Relaxed surfaces of SrZn2Pd2 (I4/mmm)

Miller indices refer to the conventional cell with roughly a = 4.3 Å, c = 11.2 Å. A slab's termination, or an adsorbate's site, needn't be the most stable one. Unless it was free, the lattice is the bulk crystal's, which may come from another functional.

A (103) slab (12 Pd, 6 Sr and 12 Zn atoms), relaxed in r2SCAN+rVV10:
30
Lattice="4.2502 0 0 -2.1251 8.368 0 0 0 30.5415" pbc="T T F"
Zn 2.125 1.536 7.906
Pd 0 7.404 8.052
Sr 2.125 4.984 8.39
Pd 0 2.529 8.804
Zn 2.125 8.364 8.984
Zn 0 6.838 10.455
Pd 0 4.338 10.775
Sr 2.125 1.858 11.157
Pd 2.125 7.775 11.493
Zn 2.125 5.266 11.813
Zn 0 3.645 13.207
Pd 0 1.136 13.539
Sr 0 7.016 13.881
Pd 2.125 4.531 14.244
Zn 2.125 2.025 14.585
Zn 0 0.412 15.956
Pd 2.125 6.274 16.297
Sr 0 3.79 16.661
Pd 2.125 1.301 17.003
Zn 0 7.16 17.335
Zn 2.125 5.539 18.728
Pd 2.125 3.03 19.049
Sr 0 0.579 19.385
Pd 0 6.468 19.766
Zn 0 3.967 20.086
Zn 2.125 2.441 21.557
Pd 0 8.277 21.738
Sr 2.125 5.821 22.151
Pd 0 3.401 22.489
Zn 0 0.901 22.636

A (112) slab (12 Pd, 6 Sr and 12 Zn atoms), relaxed in r2SCAN+rVV10:
30
Lattice="6.0107 0 0 0 6.1977 0 0 0 29.8407" pbc="T T F"
Pd 0 3.67 7.899
Zn 1.422 1.708 8.33
Zn 4.589 1.708 8.33
Sr 3.005 4.781 8.374
Pd 0 6.004 9.09
Pd 3.005 2.053 10.221
Zn 1.54 0.154 11.046
Zn 4.471 0.154 11.046
Sr 0 3.272 10.957
Pd 3.005 4.367 11.605
Pd 0 0.665 12.979
Sr 3.005 1.837 13.623
Zn 1.513 4.927 13.587
Zn 4.498 4.927 13.587
Pd 0 3.016 14.266
Pd 3.005 5.376 15.575
Sr 0 0.357 16.217
Zn 1.492 3.464 16.254
Zn 4.518 3.464 16.254
Pd 3.005 1.529 16.861
Pd 0 4.025 18.236
Zn 1.465 2.04 18.795
Zn 4.546 2.04 18.795
Sr 3.005 5.12 18.884
Pd 0 0.141 19.62
Pd 3.005 2.387 20.751
Zn 1.583 0.485 21.51
Zn 4.427 0.485 21.51
Sr 0 3.61 21.467
Pd 3.005 4.721 21.942

A (100) slab (12 Pd, 6 Sr and 12 Zn atoms), relaxed in r2SCAN+rVV10:
30
Lattice="4.2502 0 0 0 10.8405 0 0 0 26.0255" pbc="T T F"
Pd 0 4.094 7.708
Pd 0 6.746 7.708
Zn 2.125 2.818 7.788
Zn 2.125 8.022 7.788
Sr 0 0 7.853
Pd 2.125 1.342 9.813
Zn 0 2.751 9.8
Sr 2.125 5.42 9.801
Zn 0 8.089 9.8
Pd 2.125 9.499 9.813
Zn 2.125 2.705 11.947
Pd 0 4.076 11.945
Pd 0 6.764 11.945
Zn 2.125 8.135 11.947
Sr 0 0 11.96
Pd 2.125 1.344 14.08
Zn 0 2.715 14.078
Sr 2.125 5.42 14.066
Zn 0 8.126 14.078
Pd 2.125 9.497 14.08
Sr 0 0 16.225
Zn 2.125 2.669 16.226
Pd 0 4.079 16.212
Pd 0 6.762 16.212
Zn 2.125 8.171 16.226
Zn 0 2.602 18.238
Sr 2.125 5.42 18.172
Zn 0 8.238 18.238
Pd 2.125 1.326 18.317
Pd 2.125 9.514 18.317

A (101) slab (16 Pd, 8 Sr and 16 Zn atoms), relaxed in r2SCAN+rVV10:
40
Lattice="4.2502 0 0 0 11.6439 0 0 0 31.2278" pbc="T T F"
Sr 0 0.024 8.004
Zn 2.125 2.571 8.832
Zn 0 8.369 8.852
Pd 0 3.758 9.221
Pd 2.125 9.667 9.201
Pd 0 6.222 10.121
Pd 2.125 0.489 10.246
Zn 2.125 7.505 10.524
Zn 0 1.81 10.762
Sr 2.125 4.294 11.66
Sr 0 10.097 11.676
Zn 0 6.779 12.56
Zn 2.125 1 12.721
Pd 2.125 8.064 13.047
Pd 0 2.281 13.23
Pd 0 4.796 14.145
Pd 2.125 10.535 14.123
Zn 0 0.182 14.637
Zn 2.125 6.061 14.584
Sr 0 8.5 15.561
Sr 2.125 2.76 15.666
Zn 0 5.199 16.643
Zn 2.125 11.078 16.591
Pd 0 0.725 17.104
Pd 2.125 6.464 17.083
Pd 2.125 8.979 17.997
Pd 0 3.197 18.181
Zn 0 10.26 18.507
Zn 2.125 4.482 18.668
Sr 2.125 1.163 19.552
Sr 0 6.966 19.568
Zn 2.125 9.45 20.466
Zn 0 3.755 20.704
Pd 0 10.772 20.982
Pd 2.125 5.038 21.107
Pd 0 1.593 22.027
Pd 2.125 7.502 22.007
Zn 2.125 2.891 22.376
Zn 0 8.689 22.395
Sr 2.125 11.237 23.223

A (215) slab (16 Pd, 8 Sr and 16 Zn atoms), relaxed in r2SCAN+rVV10:
40
Lattice="8.6336 0 0 -3.4028 7.9348 0 0 0 26.1195" pbc="T T F"
Zn 3.166 0.238 7.867
Pd 5.56 0.764 8.12
Sr 2.069 5.531 8.163
Pd 1.826 2.31 8.275
Zn 4.247 2.845 8.433
Zn 5.417 5.639 9.148
Sr -1.092 2.95 9.427
Pd -0.812 6.258 9.366
Zn 1.141 0.359 9.74
Pd 3.965 7.599 9.691
Zn 2.196 3.1 10.587
Pd 4.647 3.829 10.697
Sr 4.432 0.495 10.931
Pd 0.818 5.124 11.121
Zn 3.232 5.833 11.335
Zn 7.695 0.597 12.001
Pd 1.51 1.22 12.135
Sr -2.076 5.939 12.359
Pd 6.304 2.659 12.459
Zn 0.122 3.262 12.683
Zn 1.189 6.118 13.436
Pd 3.64 6.721 13.66
Sr 3.386 3.441 13.761
Pd 3.204 0.226 13.984
Zn 5.652 0.849 14.118
Zn 6.712 3.548 14.785
Pd 0.493 4.257 14.998
Sr 0.281 0.951 15.188
Pd 5.297 5.552 15.422
Zn -0.885 6.28 15.533
Zn 3.573 1.088 16.379
Pd 5.98 1.782 16.428
Sr 2.402 6.431 16.692
Pd 2.122 3.123 16.753
Zn 4.527 3.742 16.972
Zn 5.697 6.536 17.686
Pd -0.516 7.071 17.844
Pd 7.787 0.682 17.999
Sr -0.758 3.85 17.957
Zn 1.548 1.208 18.252

A (102) slab (28 Pd, 14 Sr and 28 Zn atoms), relaxed in r2SCAN+rVV10:
70
Lattice="8.5004 0 0 0 13.7758 0 0 0 27.106" pbc="T T F"
Zn 0.016 10.227 7.939
Zn 4.256 10.332 7.915
Sr 0.004 13.68 7.936
Pd 4.272 7.912 8.586
Pd 6.412 11.346 8.637
Pd 2.109 11.378 8.63
Pd 0.01 7.836 8.67
Sr 6.381 5.542 9.344
Zn 2.139 8.981 9.338
Sr 2.146 5.588 9.414
Zn 6.392 8.958 9.401
Zn 2.216 2.118 9.478
Zn 6.307 2.108 9.5
Pd 0.01 3.12 10.088
Pd 2.116 13.503 10.21
Pd 6.388 13.484 10.192
Pd 4.261 3.329 10.262
Zn 4.261 0.883 10.869
Zn 4.315 7.751 11.044
Zn 8.491 0.794 11.09
Zn 8.462 7.683 11.134
Sr 0.004 11.106 11.081
Sr 4.261 11.197 11.072
Pd 0.006 5.24 11.767
Pd 4.255 5.403 11.923
Pd 2.143 8.731 11.887
Pd 6.38 8.88 11.982
Sr 2.126 2.943 12.67
Sr 6.374 2.995 12.708
Zn 6.442 6.44 12.676
Zn 2.067 13.263 12.72
Zn 6.436 13.26 12.703
Zn 2.069 6.37 12.783
Pd 4.258 0.538 13.391
Pd 2.134 10.853 13.502
Pd 8.491 0.631 13.604
Pd 6.368 10.947 13.715
Zn 0.057 5.114 14.323
Zn 4.184 5.045 14.43
Sr 4.252 8.49 14.398
Sr 8.499 8.542 14.436
Zn 0.058 11.997 14.386
Zn 4.19 12 14.403
Pd 4.246 2.604 15.124
Pd 8.482 2.754 15.219
Pd 6.371 6.081 15.183
Pd 2.119 6.244 15.339
Sr 6.365 0.288 16.034
Sr 2.121 0.379 16.025
Zn 2.163 3.801 15.972
Zn 2.134 10.691 16.016
Zn 6.31 3.734 16.062
Zn 6.364 10.601 16.237
Pd 6.365 8.156 16.844
Pd 0.009 11.758 16.897
Pd 4.238 11.777 16.914
Pd 2.115 8.364 17.018
Zn 4.319 9.377 17.606
Zn 8.41 9.366 17.628
Zn 4.233 2.526 17.705
Sr 8.479 5.897 17.692
Zn 8.487 2.504 17.768
Sr 4.245 5.943 17.762
Pd 2.115 3.649 18.436
Pd 0.016 0.106 18.476
Pd 4.214 0.139 18.469
Pd 6.353 3.572 18.521
Zn 6.37 1.152 19.191
Zn 2.11 1.258 19.167
Sr 2.121 11.581 19.17

A (104) slab (18 Pd, 9 Sr and 18 Zn atoms), relaxed in r2SCAN+rVV10 with the first 20 atoms held:
45
Lattice="4.2502 0 0 0 20.163 0 0 0 25.7096" pbc="T T F"
Zn 2.125 0.788 11.141
Sr 0 5.828 11.141
Pd 2.125 8.34 11.128
Zn 2.125 10.869 11.141
Pd 2.125 3.316 11.154
Zn 0 9.077 12.284
Pd 0 11.606 12.297
Sr 2.125 14.118 12.284
Pd 0 16.63 12.27
Zn 0 19.159 12.284
Sr 0 2.245 13.426
Pd 2.125 4.756 13.413
Zn 2.125 7.285 13.426
Zn 2.125 17.367 13.426
Pd 2.125 19.896 13.439
Zn 0 5.494 14.569
Pd 0 8.022 14.582
Sr 2.125 10.534 14.569
Pd 0 13.046 14.555
Zn 0 15.575 14.569
Pd 0 3.647 7.92
Zn 0 6.11 7.868
Zn 2.125 4.422 8.871
Pd 2.125 6.946 8.879
Sr 0 9.391 8.861
Pd 2.125 11.833 8.866
Zn 2.125 14.335 9.015
Zn 0 12.63 9.931
Pd 0 15.159 10.045
Sr 2.125 17.669 10.009
Pd 0 20.148 10.042
Zn 0 2.483 10.071
Pd 2.125 1.234 15.661
Zn 2.125 13.82 15.66
Sr 0 18.89 15.69
Zn 2.125 3.759 15.785
Pd 2.125 16.363 15.757
Zn 0 2.064 16.698
Sr 2.125 7.003 16.846
Pd 0 9.475 16.816
Pd 0 4.565 16.851
Zn 0 11.985 16.902
Zn 2.125 10.329 17.837
Sr 0 15.155 17.828
Pd 2.125 12.84 17.944

A (217) slab (36 Pd, 18 Sr and 36 Zn atoms), relaxed in r2SCAN+rVV10:
90
Lattice="9.5038 0 0 1.9008 17.1623 0 0 0 26.2054" pbc="T T F"
Sr 9.496 0.134 7.89
Zn 6.413 4.558 7.984
Zn 7.64 13.436 8.148
Pd 8.643 15.728 8.248
Zn 0.59 5.247 8.326
Pd 8.501 3.34 8.633
Zn 10.453 14.065 8.603
Pd 9.414 11.824 8.667
Sr 5.655 1.454 8.923
Pd 7.92 6.217 8.986
Sr 6.77 9.987 9.007
Zn 2.93 6.118 9.175
Zn 3.873 14.717 9.187
Pd 3.798 8.485 9.427
Pd 4.678 17.079 9.389
Zn 5.584 6.796 9.63
Pd 4.703 4.436 9.749
Pd 5.718 13.106 9.683
Zn 6.599 15.481 9.729
Sr 2.851 11.551 9.989
Sr 1.955 2.931 10.144
Pd 8.558 1.444 10.498
Zn 9.526 16.258 10.501
Zn 8.764 7.843 10.579
Pd 9.583 10.132 10.647
Pd 0.926 5.988 10.713
Pd 1.962 14.618 10.817
Zn 1.863 8.353 10.997
Zn 2.823 16.99 11.082
Sr 7.56 4.402 11.337
Sr 8.545 13.05 11.351
Zn 3.79 0.457 11.621
Zn 4.721 9.084 11.632
Pd 5.697 11.392 11.696
Pd 4.767 2.768 11.824
Pd 6.659 7.466 11.872
Pd 7.564 15.967 12.091
Zn 6.663 1.139 12.16
Zn 7.613 9.823 12.244
Sr 3.78 5.91 12.477
Sr 4.744 14.463 12.483
Zn 9.546 1.958 12.789
Pd 0.927 4.344 12.857
Zn 10.506 10.605 12.913
Pd 1.93 12.938 12.891
Pd 1.924 0.337 13.349
Pd 2.822 8.905 13.314
Zn 3.75 11.238 13.292
Zn 2.808 2.723 13.416
Sr 9.511 7.381 13.723
Sr 10.476 15.933 13.728
Zn 5.692 3.542 14.045
Zn 6.643 12.021 13.962
Pd 6.692 5.876 14.114
Pd 7.597 14.377 14.334
Pd 7.588 1.913 14.381
Pd 8.559 10.452 14.509
Zn 8.564 4.224 14.584
Zn 9.535 12.76 14.573
Sr 4.795 0.279 14.868
Sr 5.711 8.793 14.854
Zn 1.929 4.853 15.124
Zn 2.889 13.49 15.208
Pd 2.79 7.226 15.389
Pd 3.826 15.856 15.492
Pd 4.672 11.711 15.558
Zn 5.492 14.001 15.627
Pd 3.797 3.237 15.707
Zn 4.73 5.585 15.705
Sr 0.896 1.75 16.061
Sr 1.901 10.292 16.216
Pd 7.652 0.245 16.456
Zn 7.656 6.363 16.476
Pd 8.538 8.737 16.522
Zn 8.672 15.048 16.576
Pd 9.578 4.765 16.816
Pd 10.458 13.359 16.778
Zn 0.879 7.127 17.018
Zn 1.822 15.726 17.03
Sr 7.486 11.856 17.198
Pd 6.336 15.627 17.219
Sr 6.7 3.227 17.282
Pd 4.842 10.019 17.539
Pd 3.854 1.341 17.572
Zn 3.803 7.778 17.602
Zn 4.161 16.596 17.879
Pd 5.613 6.115 17.958
Zn 6.615 8.407 18.057
Zn 5.942 0.123 18.221
Sr 2.859 4.547 18.315

A (102) slab (14 Pd, 7 Sr and 14 Zn atoms), relaxed in r2SCAN+rVV10 with the first 12 atoms held:
35
Lattice="4.2502 0 0 0 13.7758 0 0 0 27.106" pbc="T T F"
Pd 0 5.319 11.871
Pd 2.125 8.788 11.89
Sr 2.125 2.954 12.717
Zn 2.125 6.398 12.717
Zn 2.125 13.286 12.717
Pd 2.125 10.896 13.543
Pd 0 0.589 13.563
Zn 0 5.087 14.389
Sr 0 8.531 14.389
Zn 0 11.975 14.389
Pd 0 2.697 15.216
Pd 2.125 6.165 15.235
Zn 0 10.239 7.873
Sr 0 13.651 7.926
Pd 0 7.841 8.596
Pd 2.125 11.383 8.559
Zn 2.125 8.963 9.317
Sr 2.125 5.545 9.378
Zn 2.125 2.121 9.474
Pd 0 3.216 10.19
Pd 2.125 13.505 10.192
Zn 0 0.837 11.064
Zn 0 7.697 11.059
Sr 0 11.13 11.06
Zn 2.125 3.789 16.035
Sr 2.125 0.355 16.056
Zn 2.125 10.713 16.124
Pd 2.125 8.285 16.837
Pd 0 11.837 16.887
Zn 0 9.428 17.516
Sr 0 5.959 17.697
Zn 0 2.522 17.775
Pd 0 0.151 18.493
Pd 2.125 3.655 18.492
Zn 2.125 1.239 19.16

A (116) slab (14 Pd, 7 Sr and 14 Zn atoms), relaxed in r2SCAN+rVV10:
35
Lattice="6.0107 0 0 0 10.5199 0 0 0 25.4921" pbc="T T F"
Zn 1.757 5.719 7.87
Zn 4.254 5.719 7.87
Sr 0 0.042 8.192
Pd 0 4.279 8.805
Pd 0 7.227 8.767
Pd 3.005 0.615 9.136
Zn 1.677 2.674 9.607
Zn 4.334 2.674 9.607
Sr 3.005 8.111 9.722
Pd 3.005 4.813 9.911
Pd 0 8.883 10.847
Zn 1.542 0.338 11.186
Zn 4.469 0.338 11.186
Sr 0 5.585 11.36
Pd 0 2.371 11.498
Pd 3.005 6.213 12.291
Sr 3.005 3.01 12.746
Zn 1.565 8.27 12.746
Zn 4.446 8.27 12.746
Pd 3.005 10.326 13.201
Pd 0 3.649 13.994
Sr 0 0.434 14.132
Zn 1.542 5.681 14.306
Zn 4.469 5.681 14.306
Pd 0 7.656 14.645
Pd 3.005 1.207 15.582
Sr 3.005 8.428 15.771
Zn 1.677 3.345 15.885
Zn 4.334 3.345 15.885
Pd 3.005 5.404 16.356
Pd 0 1.74 16.687
Pd 0 9.312 16.725
Sr 0 5.977 17.3
Zn 1.757 0.3 17.622
Zn 4.254 0.3 17.622

A (301) slab (32 Pd, 16 Sr and 32 Zn atoms), relaxed in r2SCAN+rVV10:
80
Lattice="8.5004 0 0 -2.1251 16.399 0 0 0 26.6383" pbc="T T F"
Sr -0.004 0.157 7.918
Zn 2.229 2.832 8.227
Zn 6.253 2.837 8.207
Pd -0.008 3.891 8.304
Pd 4.241 4.279 8.293
Pd -0.001 6.548 8.573
Pd 4.249 6.896 8.675
Zn 2.022 7.961 8.848
Zn 6.476 7.958 8.838
Sr 4.247 10.63 9.239
Sr -0.009 10.797 9.248
Zn 2.136 13.529 9.491
Zn 6.338 13.492 9.519
Pd -0.028 14.76 9.626
Pd 4.252 14.834 9.592
Pd 2.133 1.011 9.965
Pd 6.369 1.063 9.986
Zn 4.239 2.445 9.992
Zn 0.014 2.405 10.282
Sr 2.124 5.121 10.522
Sr 6.372 5.105 10.519
Zn -0.002 7.744 10.771
Zn 4.244 7.756 10.989
Pd 6.382 9.15 11.043
Pd 2.111 9.156 11.053
Pd 2.126 11.832 11.332
Pd 6.369 11.806 11.375
Zn 4.254 13.2 11.486
Zn -0.009 13.192 11.587
Sr 6.373 15.835 11.914
Sr 2.121 15.914 11.866
Zn 2.055 2.125 12.237
Zn 6.445 2.134 12.275
Pd 4.243 3.363 12.372
Pd 0.009 3.596 12.511
Pd 4.241 6.018 12.819
Pd 0.005 6.26 12.815
Zn 2.195 7.515 12.996
Zn 6.303 7.511 12.97
Sr 0.009 10.132 13.298
Sr 4.242 10.264 13.34
Zn 2.055 12.881 13.642
Zn 6.448 12.886 13.669
Pd 4.245 14.136 13.824
Pd 0.009 14.379 13.819
Pd 6.367 0.402 14.128
Pd 2.132 0.634 14.266
Zn -0.069 1.863 14.364
Zn 4.321 1.872 14.401
Sr 6.377 4.561 14.724
Sr 2.129 4.482 14.772
Zn 4.259 7.205 15.051
Zn -0.003 7.197 15.152
Pd 2.124 8.565 15.306
Pd 6.382 8.591 15.263
Pd 2.14 11.241 15.586
Pd 6.368 11.246 15.595
Zn 0.006 12.64 15.649
Zn 4.252 12.653 15.868
Sr 2.126 15.276 16.116
Sr 6.378 15.291 16.12
Zn 6.362 1.592 16.357
Zn 2.137 1.553 16.646
Pd 0.006 2.935 16.653
Pd 4.242 2.987 16.673
Pd -0.002 5.563 17.047
Pd 4.278 5.637 17.012
Zn 2.115 6.868 17.147
Zn 6.413 6.905 17.119
Sr 4.259 9.6 17.391
Sr 0.003 9.766 17.4
Zn 2.228 12.436 17.791
Zn 6.275 12.439 17.8
Pd 0.002 13.5 17.964
Pd 4.251 13.848 18.065
Pd 6.384 0.106 18.334
Pd 0.009 16.117 18.345
Zn 0.122 1.161 18.431
Zn 4.146 1.166 18.411
Sr 6.379 3.84 18.72

A (213) slab (28 Pd, 14 Sr and 28 Zn atoms), relaxed in r2SCAN+rVV10:
70
Lattice="9.5038 0 0 -1.9008 12.2487 0 0 0 27.1755" pbc="T T F"
Sr -1.704 12.109 7.932
Pd 2.772 1.586 8.152
Pd 1.932 7.624 8.18
Zn 0.968 3.278 8.252
Zn 0.148 9.273 8.342
Zn 3.809 3.689 8.932
Zn 2.852 9.746 8.977
Pd 1.964 5.29 9.334
Pd 1.009 11.435 9.251
Sr 5.639 0.851 9.441
Sr 4.768 7.017 9.364
Pd 8.53 2.372 9.553
Pd 7.593 8.776 9.639
Zn 6.749 4.133 9.763
Zn 5.598 10.254 9.79
Zn -0.173 4.604 10.442
Pd 7.538 6.339 10.751
Zn -0.882 10.75 10.799
Pd 8.514 0.046 10.856
Sr 1.886 1.836 11.044
Sr 0.947 7.793 11.135
Pd 4.834 3.406 11.195
Pd 3.743 9.578 11.307
Zn 2.986 5.081 11.58
Zn 1.81 11.199 11.616
Zn 5.721 5.518 12.305
Zn 4.701 11.65 12.38
Pd 4.711 1.077 12.533
Pd 3.856 7.226 12.534
Sr 7.615 2.645 12.69
Sr 6.64 8.802 12.748
Pd 0.882 4.457 12.784
Zn 8.416 5.991 13.115
Pd -0.004 10.265 13.109
Zn -1.831 12.07 13.177
Zn 2.781 0.248 13.999
Pd 0.954 2.054 14.066
Zn 2.038 6.328 14.06
Sr 3.814 3.516 14.427
Pd 0.068 7.862 14.391
Sr 2.839 9.674 14.486
Pd 6.598 5.092 14.641
Pd 5.744 11.242 14.642
Zn 5.753 0.668 14.796
Zn 4.733 6.8 14.871
Zn 8.645 1.12 15.56
Zn 7.468 7.237 15.595
Pd 6.712 2.741 15.869
Sr 0.003 4.525 16.041
Pd 5.62 8.912 15.98
Sr -0.935 10.482 16.132
Pd 3.841 0.024 16.319
Zn 1.833 1.568 16.377
Pd 2.916 5.98 16.425
Zn 1.124 7.714 16.734
Zn 4.856 2.065 17.385
Zn 3.705 8.186 17.412
Pd 2.861 3.543 17.537
Pd 1.924 9.946 17.623
Sr 4.815 11.467 17.735
Sr 5.686 5.302 17.812
Pd -1.014 7.028 17.841
Pd -0.058 0.883 17.924
Zn 7.602 2.572 18.199
Zn 6.645 8.629 18.243
Zn 0.803 3.045 18.834
Zn -0.018 9.041 18.924
Pd 8.522 4.694 18.996
Pd 7.682 10.732 19.024
Sr 2.654 0.21 19.243
